Monoclinic Li2Au2SnPbO4 from first principles

Li2Au2SnPbO4 was modelled from AgAuPbO2 (C2/c; itself a constructed crystal) by replacing 50% of the Pb by Sn in an ordered pattern, then replacing Ag by Li.

How was it computed?
Our DFT code relaxed the cell in PBEsol, with our DFT code's soft PAW datasets, plane waves to 420 eV, Gaussian smearing of 0.02 eV. A copy was also relaxed with the hybrid HSE06 (our DFT code) and the hybrid HISS+SOC (our DFT code).

Computing times, on virtual CPUs of a shared AMD EPYC server
Method | k-points | One run
PBEsol (our DFT code) | 5×5×5 | 42 s on 1 CPU
r2SCAN (our DFT code) | 5×5×5 | 37 s on 1 CPU
HSE06 (our DFT code) | 3×3×3 | 72 s on 1 CPU
HSE06 (VASP) | 3×3×3 | not given
HISS+SOC (our DFT code) | 3×3×3 | 3.2 min on 6 CPUs
One run is the wall time to compute the 10-atom cell from scratch, at fixed geometry with those k-points, plus any analysis of its bands, orbitals and charges, which differs between methods. Semilocal runs correct the energies, forces and stresses of HSE06 (our DFT code) and HISS+SOC (our DFT code) for a coarse k-mesh, and a single run's time leaves them out.

HISS is a doubly range-separated hybrid on PBE, with exact exchange only at middle range. The HSE06 k-mesh is coarse, which can put its gap about 0.05 eV off.

Where are the atoms?
The crystal is monoclinic (C2). Its primitive cell in extended XYZ format, in Å:
10
Lattice="5.8105 0.2816 -0.0557 -0.0658 5.8169 -0.0557 -2.7328 -2.9011 4.5998" pbc="T T T"
O 2.354 1.618 3.392
O 0.778 1.591 1.007
O 0.171 -0.699 3.397
O 2.837 3.777 1.181
Li 5.697 3.187 -0.046
Li 1.537 -1.229 2.234
Au -2.771 2.905 4.535
Au -1.42 4.339 2.254
Sn 2.879 1.674 1.094
Pb 0.06 1.592 3.394

What does the calculation predict?
Property | PBEsol | HSE06 | HISS+SOC
Band gap (eV) | 0.55 | 1.70 | 1.84
Formation energy (eV/atom) | −1.030 | −0.975 | n/a
Volume per atom (Å³) | 15.38 | 16.05 | 15.80
Harmonic-mean electron mass (m_e) | 0.382 | 0.402 | 0.394
Harmonic-mean hole mass (m_e) | 0.44 | 0.55 | 0.51

In PBEsol the gap is indirect; the valence edge is mainly O p and Au d; the conduction edge is mainly Pb p and Sn p. The machine-learned potential SevenNet-l3i5 has no result, as it relaxes the crystal to another structure.

What is known of its stability?
At 0 K, PBEsol finds it unstable, with imaginary vibration at the zone centre (down to 27i cm⁻¹).